Relaxed point defects in NbV2C2 (R-3m)

Each is one defect in a periodic cell, named by the atoms that it adds and removes. Nearby atoms may have rearranged, and its site needn't be the most stable one. Unless it was free, the lattice is the bulk crystal's, which may come from another functional.

One interstitial Ne atom (C26Nb13NeV26), relaxed in r2SCAN with the lattice free:
66
Lattice="-4.558 -4.3859 7.0883 -6.0773 1.7544 -7.0883 1.5193 -6.1403 -7.0883" pbc="T T T"
V -4.549 -4.376 -9.507
C -6.035 -5.272 -8.452
C -3.035 -5.262 -8.494
C -4.56 -2.621 -8.494
Nb -7.581 -6.159 -7.059
Nb -4.556 -6.15 -7.115
Nb -1.519 -6.14 -7.061
Nb -6.069 -3.486 -7.059
Nb -3.046 -3.494 -7.117
Nb -4.559 -0.864 -7.095
C -9.045 -6.984 -5.742
C -6.055 -7.028 -5.693
C -3.037 -7.03 -5.68
C 0.01 -7.01 -5.68
C -7.597 -4.386 -5.67
C -1.531 -4.381 -5.68
C -4.623 -4.341 -5.742
C -6.079 -1.73 -5.693
C -3.049 -1.747 -5.697
C -4.547 0.882 -5.697
V -7.54 -7.908 -4.681
V -4.519 -7.897 -4.686
V -6.103 -5.275 -4.681
V -9.113 -5.234 -4.681
V -3.268 -5.136 -4.749
V 0.224 -5.128 -4.749
V -1.541 -2.665 -4.686
V -7.573 -2.648 -4.681
V -4.575 -2.576 -4.681
V -6.095 0.035 -4.686
V -3.039 0 -4.687
Ne -1.519 -6.14 -4
V -6.087 -8.779 -2.417
V -3.035 -8.785 -2.419
V -7.596 -6.138 -2.421
V -4.571 -6.137 -2.412
V -9.114 -3.51 -2.421
V -6.08 -3.51 -2.421
V -3.052 -3.506 -2.419
V 0.01 -3.5 -2.412
V -7.594 -0.89 -2.412
V -4.547 -0.883 -2.417
V -1.52 -0.865 -2.417
V -1.519 -6.14 -2.08
C -4.559 -9.653 -1.406
C -6.083 -7.021 -1.414
C -3.068 -7.05 -1.363
C -7.597 -4.386 -1.414
C -4.566 -4.393 -1.406
C -1.533 -4.345 -1.363
C -9.105 -1.758 -1.406
C -6.071 -1.758 -1.414
C -3.042 -1.752 -1.406
C 0 -1.748 -1.414
Nb -4.567 -7.892 -0.027
Nb -6.089 -5.271 -0.007
Nb -3.062 -5.268 0.03
Nb -10.619 -2.632 -0.029
Nb -7.584 -2.637 -0.007
Nb -4.567 -2.645 -0.029
Nb -1.512 -2.625 -0.027
C -3.045 -3.587 1.346
C -4.578 -6.154 1.395
C -6.079 -3.521 1.391
V -3.034 -2.016 2.34
V -4.598 -4.428 2.407
